Relaxed crystal structures

Ba4ZrTi3O12 (P4mm), relaxed in r2SCAN:
{"group": "P4mm", "cell": {"a": 8.052, "c": 4.167}, "sites": [["Ba", "4d", 0.2547, 0.2547, 0.5], ["Zr", "1a", 0, 0, -0.0127], ["Ti", "2c", 0.5, 0, 0.0235], ["Ti", "1b", 0.5, 0.5, 0.0203], ["O", "1a", 0, 0, 0.4815], ["O", "2c", 0.5, 0, 0.4568], ["O", "1b", 0.5, 0.5, 0.4585], ["O", "4e", 0.2601, 0, 0.9737], ["O", "4f", 0.2523, 0.5, 0.9795]]}

Ba3Zr4SnO12 (R3m), relaxed in r2SCAN:
{"group": "R3m", "cell": {"a": 5.936, "c": 29.302}, "sites": [["Ba", "3a", 0, 0, 0], ["Ba", "3a", 0, 0, 0.2483], ["Ba", "3a", 0, 0, 0.4982], ["Zr", "3a", 0, 0, 0.1258], ["Zr", "3a", 0, 0, 0.3803], ["Zr", "3a", 0, 0, 0.6219], ["Zr", "3a", 0, 0, 0.8724], ["Sn", "3a", 0, 0, 0.7285], ["O", "9b", 0.1675, 0.8325, 0.0863], ["O", "9b", 0.169, 0.831, 0.587], ["O", "9b", 0.1732, 0.8268, 0.8391], ["O", "9b", 0.1747, 0.8253, 0.3395]]}

Ba3CdZr4O12 (R3), relaxed in r2SCAN:
{"group": "R3", "cell": {"a": 5.849, "c": 29.08}, "sites": [["Cd", "3a", 0, 0, 0.012], ["Ba", "3a", 0, 0, 0.2498], ["Ba", "3a", 0, 0, 0.5009], ["Ba", "3a", 0, 0, 0.752], ["Zr", "3a", 0, 0, 0.1255], ["Zr", "3a", 0, 0, 0.3734], ["Zr", "3a", 0, 0, 0.6261], ["Zr", "3a", 0, 0, 0.8778], ["O", "9b", 0.3947, 0.0004, -0.0001], ["O", "9b", 0.5322, -0.0102, 0.2488], ["O", "9b", 0.4725, -0.0013, 0.4996], ["O", "9b", 0.5373, 0.001, 0.7487]]}

Ba4Fe3ZrO12 (P4/mmm), relaxed in r2SCAN:
{"group": "P4/mmm", "cell": {"a": 7.99, "c": 4.052}, "sites": [["Ba", "4k", 0.2592, 0.2592, 0.5], ["Zr", "1a", 0, 0, 0], ["Fe", "2f", 0, 0.5, 0], ["Fe", "1c", 0.5, 0.5, 0], ["O", "1b", 0, 0, 0.5], ["O", "2e", 0, 0.5, 0.5], ["O", "1d", 0.5, 0.5, 0.5], ["O", "4l", 0.2645, 0, 0], ["O", "4n", 0.2618, 0.5, 0]]}

Ba4ZrV3O12 (P4mm), relaxed in r2SCAN:
{"group": "P4mm", "cell": {"a": 7.933, "c": 4.185}, "sites": [["Ba", "4d", 0.2597, 0.2597, 0.5], ["Zr", "1a", 0, 0, -0.0148], ["V", "2c", 0.5, 0, 0.0393], ["V", "1b", 0.5, 0.5, -0.0093], ["O", "1a", 0, 0, 0.4789], ["O", "2c", 0.5, 0, 0.4514], ["O", "1b", 0.5, 0.5, 0.4983], ["O", "4e", 0.2643, 0, 0.9716], ["O", "4f", 0.2444, 0.5, 0.9949]]}

BaZrSiO5 (C2/c), relaxed in r2SCAN:
{"group": "C2/c", "cell": {"a": 7.049, "b": 9.432, "c": 7.565, "beta": 113.78}, "sites": [["Ba", "4e", 0, 0.165, 0.25], ["Zr", "4b", 0, 0.5, 0], ["Si", "4e", 0, 0.8121, 0.25], ["O", "4e", 0, 0.4316, 0.25], ["O", "8f", 0.1848, 0.0827, 0.8939], ["O", "8f", 0.4146, 0.2103, 0.3801]]}

BaZrO3 (R-3c), relaxed in LDA:
{"group": "R-3c", "cell": {"a": 5.866, "c": 14.32}, "sites": [["Ba", "6a", 0, 0, 0.25], ["Zr", "6b", 0, 0, 0], ["O", "18e", 0.4701, 0, 0.25]]}

Ba2ZrTeO6 (R-3), relaxed in r2SCAN:
{"group": "R-3", "cell": {"a": 6.03, "c": 14.691}, "sites": [["Ba", "6c", 0, 0, 0.2499], ["Zr", "3a", 0, 0, 0], ["Te", "3b", 0, 0, 0.5], ["O", "18f", 0.4668, 0.007, 0.2514]]}
